Relaxed structures from a DFT study of SiCl4 adsorbed on hydroxylated monoclinic HfO2(-111), with 2.3 terminal OH and 2.3 bridging OH per nm²

They can include metastable forms and reference structures, such as a clean host or a free molecule. Learned potentials proposed many of the starting structures, and made any amorphous part.

A slab (Cl4H12Hf36O78Si), relaxed in r2SCAN+rVV10 with the first 45 atoms held:
131
Lattice="11.8704 0 0 -4.9449 11.0328 0 0 0 32" pbc="T T F"
H 5.751 0.775 5.004
H 0.148 4.439 5
H 6.411 8.122 5.001
O 6.536 0.742 5.556
O 0.933 4.409 5.553
O 7.196 8.091 5.554
H 7.313 2.317 5.789
H 1.708 5.995 5.787
H -3.897 9.674 5.787
O 7.827 3.063 6.194
O 2.221 6.74 6.193
O -3.384 10.418 6.194
O 10.59 0.437 6.717
O 4.985 4.115 6.717
O -0.62 7.793 6.717
O 4.18 0.523 6.891
O -1.425 4.201 6.891
O 4.84 7.878 6.891
O 1.743 1.992 7.309
Hf 9.5 2.307 7.263
O 8.008 5.67 7.308
Hf 3.895 5.984 7.263
O 2.403 9.348 7.307
Hf -1.71 9.662 7.263
Hf 6.26 0.164 7.485
O 8.253 0.694 7.528
Hf 3.756 2.563 7.468
Hf 0.655 3.841 7.484
O 2.648 4.372 7.528
Hf -1.849 6.241 7.467
Hf 6.92 7.519 7.484
O -2.957 8.05 7.527
Hf 4.416 9.918 7.467
Hf 0.508 0.409 7.787
Hf 6.774 4.087 7.787
Hf 1.168 7.764 7.787
O 5.817 2.115 8.188
O 0.213 5.793 8.187
O 6.478 9.47 8.187
O -0.555 2.245 8.378
O 5.71 5.923 8.378
O 0.104 9.6 8.378
O 8.502 3.201 8.729
O 2.897 6.879 8.728
O -2.708 10.556 8.728
O 3.701 2.772 9.44
O -1.903 6.448 9.431
O 4.363 10.127 9.432
O 6.612 0.168 9.799
O 1.015 3.818 9.798
O 7.276 7.506 9.779
O 0.202 0.3 9.938
O 6.473 3.974 9.946
O 0.862 7.655 9.942
Hf 5.472 1.989 10.311
Hf -0.105 5.656 10.295
Hf 6.156 9.33 10.293
Hf -0.269 2.277 10.55
Hf 5.998 5.958 10.543
O 4.216 0.411 10.597
O -1.378 4.091 10.598
O 4.88 7.769 10.589
Hf 0.388 9.645 10.562
O 9.614 1.684 10.671
Hf 8.521 3.511 10.742
O 4.029 5.349 10.692
Hf 2.907 7.166 10.745
O -1.578 9.038 10.691
Hf -2.7 10.847 10.76
Hf 8.367 0.113 10.973
Hf 2.77 3.783 11.012
Hf -2.847 7.478 10.98
O 8.044 5.482 11.342
O 2.426 9.155 11.327
O 1.756 1.787 11.367
O 7.234 1.959 11.544
O 1.637 5.622 11.503
O -3.977 9.305 11.499
O -1.06 6.673 11.843
O 5.206 10.354 11.849
O 4.535 2.947 11.89
O -0.323 2.511 12.588
O 6.01 6.277 12.556
O 0.398 9.962 12.602
O 8.842 3.534 12.893
O 3.209 7.213 12.895
O -2.397 10.853 12.936
O 2.411 3.657 13.1
O -3.168 7.353 13.079
O 3.09 11.027 13.075
Hf 1.46 1.671 13.506
Hf 7.743 5.386 13.49
Hf 2.149 9.021 13.464
Hf 7.58 1.973 13.688
O -0.02 5.058 13.741
O 6.257 8.764 13.749
O 6.515 3.798 13.824
Hf 1.986 5.604 13.795
Hf -1.109 6.89 13.807
Hf -3.616 9.285 13.818
Hf 5.149 10.562 13.814
O 5.644 1.404 13.937
Hf 4.476 3.23 13.906
O 0.903 7.428 13.938
O 0.226 0.1 14.011
Hf 5.01 7.157 14.029
Hf -1.258 3.479 14.057
Hf -0.6 10.823 14.13
O 4.054 5.279 14.356
O -1.538 8.916 14.43
O 3.235 1.64 14.513
O 9.548 1.571 14.481
O -2.346 5.343 14.57
O 3.923 9.014 14.557
O 1.139 9.941 15.032
O 0.408 2.706 15.101
O 6.686 6.385 15.079
H 0.928 3.449 15.508
H 7.198 7.12 15.509
O 1.709 5.008 15.716
O 7.965 8.689 15.735
H 1.467 9.954 15.944
O 7.408 1.932 15.998
H 8.263 1.501 16.183
H 2.476 4.949 16.294
H -3.136 8.661 16.311
Cl 5.096 3.367 16.531
Cl 4.497 0.409 17.049
Si 6.282 1.573 17.222
Cl 2.505 10.801 17.709
Cl 6.56 2.431 19.055

A slab (Cl4H12Hf36O78Si), relaxed in r2SCAN+rVV10 with the first 45 atoms held:
131
Lattice="11.8704 0 0 -4.9449 11.0328 0 0 0 32" pbc="T T F"
H 5.751 0.775 5.004
H 0.148 4.439 5
H 6.411 8.122 5.001
O 6.536 0.742 5.556
O 0.933 4.409 5.553
O 7.196 8.091 5.554
H 7.313 2.317 5.789
H 1.708 5.995 5.787
H -3.897 9.674 5.787
O 7.827 3.063 6.194
O 2.221 6.74 6.193
O -3.384 10.418 6.194
O 10.59 0.437 6.717
O 4.985 4.115 6.717
O -0.62 7.793 6.717
O 4.18 0.523 6.891
O -1.425 4.201 6.891
O 4.84 7.878 6.891
O 1.743 1.992 7.309
Hf 9.5 2.307 7.263
O 8.008 5.67 7.308
Hf 3.895 5.984 7.263
O 2.403 9.348 7.307
Hf -1.71 9.662 7.263
Hf 6.26 0.164 7.485
O 8.253 0.694 7.528
Hf 3.756 2.563 7.468
Hf 0.655 3.841 7.484
O 2.648 4.372 7.528
Hf -1.849 6.241 7.467
Hf 6.92 7.519 7.484
O -2.957 8.05 7.527
Hf 4.416 9.918 7.467
Hf 0.508 0.409 7.787
Hf 6.774 4.087 7.787
Hf 1.168 7.764 7.787
O 5.817 2.115 8.188
O 0.213 5.793 8.187
O 6.478 9.47 8.187
O -0.555 2.245 8.378
O 5.71 5.923 8.378
O 0.104 9.6 8.378
O 8.502 3.201 8.729
O 2.897 6.879 8.728
O -2.708 10.556 8.728
O 3.687 2.732 9.431
O -1.908 6.453 9.445
O 4.353 10.11 9.427
O 6.593 0.136 9.783
O 1.009 3.805 9.791
O 7.289 7.502 9.806
O 0.211 0.292 9.934
O 6.486 3.993 9.939
O 0.864 7.66 9.941
Hf 5.49 1.97 10.29
Hf -0.123 5.658 10.312
Hf 6.154 9.329 10.295
Hf -0.267 2.263 10.537
Hf 6.003 5.966 10.539
O 9.622 1.686 10.646
O -1.378 4.084 10.61
O 4.019 5.365 10.647
O 4.884 7.772 10.611
Hf 0.386 9.625 10.595
O 4.232 0.405 10.691
Hf 8.515 3.499 10.747
Hf 2.9 7.176 10.741
O -1.583 9.023 10.659
Hf -2.688 10.819 10.754
Hf 8.356 0.13 10.955
Hf 2.761 3.807 10.959
Hf -2.814 7.463 11.035
O 1.792 1.737 11.389
O 8.061 5.49 11.395
O 2.41 9.161 11.359
O 7.229 1.947 11.475
O 1.635 5.634 11.485
O -3.966 9.309 11.51
O 4.573 3.047 11.81
O 5.197 10.391 11.811
O -1.042 6.652 11.885
O -0.276 2.524 12.556
O 5.986 6.203 12.567
O 0.284 9.775 12.661
O 8.792 3.462 12.886
O 3.212 7.187 12.892
O 2.423 3.678 13.024
O -2.377 10.741 13.082
O 3.079 11.025 13.052
O -3.053 7.425 13.192
Hf 1.464 1.67 13.506
Hf 7.721 5.335 13.506
Hf 2.106 9.015 13.487
O 6.203 8.745 13.573
O 5.592 1.42 13.697
O 0.007 5.016 13.746
Hf 7.596 1.925 13.793
Hf 4.494 3.268 13.761
Hf 2.004 5.58 13.795
Hf -3.772 9.297 13.822
Hf 5.094 10.577 13.774
O 0.178 0.112 13.944
Hf -1.061 6.769 13.926
Hf -1.268 3.414 14.025
O 6.519 3.777 13.996
Hf 4.984 7.148 14.013
O 0.946 7.397 14.006
Hf -0.555 10.945 14.159
O 9.652 1.549 14.402
O 4.075 5.261 14.383
O 3.27 1.771 14.465
O 9.501 5.217 14.492
O 3.931 9.007 14.551
O -1.277 8.761 15.025
O 1.223 10.137 14.999
O 0.422 2.676 15.075
O 6.683 6.409 15.069
H 0.953 3.427 15.478
H 7.17 7.142 15.517
H 1.709 10.824 15.519
O 7.303 1.407 15.728
O 1.772 4.857 15.676
O 7.764 8.812 15.705
H 8.047 1.422 16.334
H 2.525 4.837 16.272
Cl -0.799 6.481 16.573
H -3.71 8.952 16.573
Cl -1.197 11.003 16.647
Si -0.934 8.68 16.656
Cl 0.892 8.836 17.604
Cl -2.37 8.601 18.181

A slab (Cl4H12Hf36O78Si), relaxed in r2SCAN+rVV10 with the first 45 atoms held:
131
Lattice="11.8704 0 0 -4.9449 11.0328 0 0 0 32" pbc="T T F"
H 5.751 0.775 5.004
H 0.148 4.439 5
H 6.411 8.122 5.001
O 6.536 0.742 5.556
O 0.933 4.409 5.553
O 7.196 8.091 5.554
H 7.313 2.317 5.789
H 1.708 5.995 5.787
H -3.897 9.674 5.787
O 7.827 3.063 6.194
O 2.221 6.74 6.193
O -3.384 10.418 6.194
O 10.59 0.437 6.717
O 4.985 4.115 6.717
O -0.62 7.793 6.717
O 4.18 0.523 6.891
O -1.425 4.201 6.891
O 4.84 7.878 6.891
O 1.743 1.992 7.309
Hf 9.5 2.307 7.263
O 8.008 5.67 7.308
Hf 3.895 5.984 7.263
O 2.403 9.348 7.307
Hf -1.71 9.662 7.263
Hf 6.26 0.164 7.485
O 8.253 0.694 7.528
Hf 3.756 2.563 7.468
Hf 0.655 3.841 7.484
O 2.648 4.372 7.528
Hf -1.849 6.241 7.467
Hf 6.92 7.519 7.484
O -2.957 8.05 7.527
Hf 4.416 9.918 7.467
Hf 0.508 0.409 7.787
Hf 6.774 4.087 7.787
Hf 1.168 7.764 7.787
O 5.817 2.115 8.188
O 0.213 5.793 8.187
O 6.478 9.47 8.187
O -0.555 2.245 8.378
O 5.71 5.923 8.378
O 0.104 9.6 8.378
O 8.502 3.201 8.729
O 2.897 6.879 8.728
O -2.708 10.556 8.728
O 3.702 2.776 9.427
O -1.912 6.456 9.436
O 4.374 10.127 9.441
O 6.618 0.142 9.791
O 1.004 3.832 9.777
O 7.287 7.524 9.809
O 6.469 3.979 9.931
O 0.858 7.665 9.942
O 0.209 0.285 9.957
Hf 5.494 1.976 10.287
Hf -0.124 5.658 10.293
Hf 6.161 9.333 10.305
Hf -0.26 2.279 10.547
Hf 5.994 5.962 10.534
O 4.215 0.42 10.584
O -1.384 4.078 10.598
O 4.883 7.771 10.59
Hf 0.381 9.645 10.58
O 9.639 1.654 10.699
Hf 8.517 3.468 10.74
O 4.026 5.375 10.685
Hf 2.894 7.185 10.745
O -1.596 9.039 10.694
Hf -2.694 10.861 10.762
Hf 8.355 0.102 10.997
Hf 2.752 3.814 10.964
Hf -2.841 7.474 11.02
O 1.775 1.815 11.342
O 8.035 5.449 11.335
O 2.423 9.154 11.361
O 7.234 1.943 11.497
O 1.622 5.647 11.483
O -3.969 9.306 11.603
O 4.568 3.025 11.817
O -1.085 6.64 11.856
O 5.197 10.268 11.888
O -0.263 2.567 12.571
O 6.02 6.285 12.571
O 0.392 9.967 12.597
O 8.807 3.498 12.901
O 3.209 7.205 12.902
O -2.377 10.938 12.907
O 2.441 3.718 13.043
O -3.24 7.294 13.12
O 3.095 11.028 13.093
Hf 7.779 5.323 13.436
Hf 1.486 1.707 13.507
Hf 2.088 9.064 13.507
O 5.601 1.416 13.776
Hf 7.588 1.913 13.823
Hf 4.518 3.264 13.766
O 0.004 5.05 13.767
Hf 1.981 5.615 13.805
Hf -1.115 6.859 13.834
Hf -3.536 9.321 13.824
Hf 5.172 10.57 13.837
O 0.236 0.102 13.869
Hf -1.25 3.452 14.048
O 6.534 3.792 14.033
Hf 4.971 7.171 14.004
O 0.911 7.446 13.965
O 6.354 8.745 14.076
O -1.505 8.847 14.11
Hf -0.651 10.885 14.138
O 9.683 1.552 14.419
O 4.081 5.3 14.437
O 3.297 1.815 14.483
O 3.913 9.015 14.541
O 9.502 5.277 14.564
O 0.425 2.702 15.103
O 1.067 10.066 15.117
O 6.599 6.262 15.157
H 0.942 3.441 15.517
H 1.58 10.79 15.552
O 1.724 5.014 15.73
H 6.367 5.518 15.725
H 7.54 7.212 15.69
O 7.332 1.364 15.76
O 8.292 7.887 15.923
Cl -2.526 10.646 16.003
H 8.128 1.324 16.297
H 2.517 4.967 16.271
Cl -0.747 7.194 16.734
Si -2.727 7.431 17.22
Cl 8.442 5.61 17.83
Cl -2.857 8.672 18.8

A slab (Cl4H12Hf36O78Si), relaxed in r2SCAN+rVV10 with the first 45 atoms held:
131
Lattice="11.8704 0 0 -4.9449 11.0328 0 0 0 32" pbc="T T F"
H 5.751 0.775 5.004
H 0.148 4.439 5
H 6.411 8.122 5.001
O 6.536 0.742 5.556
O 0.933 4.409 5.553
O 7.196 8.091 5.554
H 7.313 2.317 5.789
H 1.708 5.995 5.787
H -3.897 9.674 5.787
O 7.827 3.063 6.194
O 2.221 6.74 6.193
O -3.384 10.418 6.194
O 10.59 0.437 6.717
O 4.985 4.115 6.717
O -0.62 7.793 6.717
O 4.18 0.523 6.891
O -1.425 4.201 6.891
O 4.84 7.878 6.891
O 1.743 1.992 7.309
Hf 9.5 2.307 7.263
O 8.008 5.67 7.308
Hf 3.895 5.984 7.263
O 2.403 9.348 7.307
Hf -1.71 9.662 7.263
Hf 6.26 0.164 7.485
O 8.253 0.694 7.528
Hf 3.756 2.563 7.468
Hf 0.655 3.841 7.484
O 2.648 4.372 7.528
Hf -1.849 6.241 7.467
Hf 6.92 7.519 7.484
O -2.957 8.05 7.527
Hf 4.416 9.918 7.467
Hf 0.508 0.409 7.787
Hf 6.774 4.087 7.787
Hf 1.168 7.764 7.787
O 5.817 2.115 8.188
O 0.213 5.793 8.187
O 6.478 9.47 8.187
O -0.555 2.245 8.378
O 5.71 5.923 8.378
O 0.104 9.6 8.378
O 8.502 3.201 8.729
O 2.897 6.879 8.728
O -2.708 10.556 8.728
O 3.701 2.779 9.432
O -1.903 6.457 9.443
O 4.368 10.13 9.432
O 6.618 0.152 9.775
O 1.005 3.846 9.802
O 7.287 7.5 9.804
O 0.204 0.299 9.943
O 6.465 3.979 9.937
O 0.867 7.652 9.948
Hf 5.493 1.975 10.291
Hf -0.14 5.672 10.326
Hf 6.166 9.332 10.296
Hf 5.999 5.962 10.548
Hf 0.396 9.638 10.542
O 4.217 0.415 10.575
Hf -0.272 2.291 10.554
O -1.393 4.084 10.593
O 4.885 7.772 10.587
O 9.633 1.682 10.694
O 4.013 5.364 10.68
Hf 2.915 7.189 10.74
O -1.57 9.027 10.709
Hf -2.696 10.841 10.742
Hf 8.505 3.492 10.752
Hf 8.364 0.122 10.978
Hf 2.759 3.796 10.974
Hf -2.821 7.452 11.035
O 1.767 1.799 11.326
O 2.44 9.162 11.338
O 8.018 5.464 11.367
O 7.229 1.949 11.496
O 1.634 5.638 11.543
O -3.964 9.301 11.516
O 4.537 2.991 11.849
O 5.209 10.347 11.846
O -1.083 6.59 11.916
O 0.423 9.994 12.549
O -0.241 2.621 12.599
O 5.955 6.231 12.582
O 8.811 3.494 12.911
O 3.238 7.226 12.897
O -2.398 10.926 12.888
O 8.047 0.002 13.079
O 2.411 3.663 13.084
O -3.195 7.334 13.124
Hf 1.502 1.672 13.45
Hf 7.718 5.363 13.501
Hf 2.134 9.066 13.486
Hf 1.997 5.657 13.695
O 5.605 1.419 13.772
Hf 7.593 1.931 13.814
Hf 4.49 3.216 13.811
O 0.886 7.488 13.782
O 6.251 8.752 13.772
Hf -3.613 9.293 13.797
Hf 5.157 10.572 13.806
O 0.252 0.1 13.955
O 6.498 3.783 13.994
O 0.073 5.061 14.012
Hf -1.127 6.92 13.99
Hf -0.592 10.844 14.026
Hf -1.299 3.493 14.069
Hf 5.005 7.166 14.062
O -1.547 8.989 14.3
O 9.696 1.572 14.405
O 3.985 5.222 14.411
O 9.489 5.283 14.503
O 3.257 1.667 14.572
O 3.917 9.032 14.568
O 0.481 2.589 15.137
O 6.67 6.389 15.106
O 1.079 10.061 15.082
H 7.203 7.133 15.499
H 1.597 10.784 15.517
O 7.34 1.35 15.739
O -3.839 8.662 15.713
O 2.002 6.197 15.863
H 1.115 6.498 16.221
H -3.037 8.524 16.232
H 8.125 1.332 16.294
H 2.403 5.59 16.496
Cl -0.767 7.007 16.532
Si 0.278 2.425 16.704
Cl -1.472 3.464 17.048
Cl 0.081 0.516 17.325
Cl 1.779 3.297 17.769
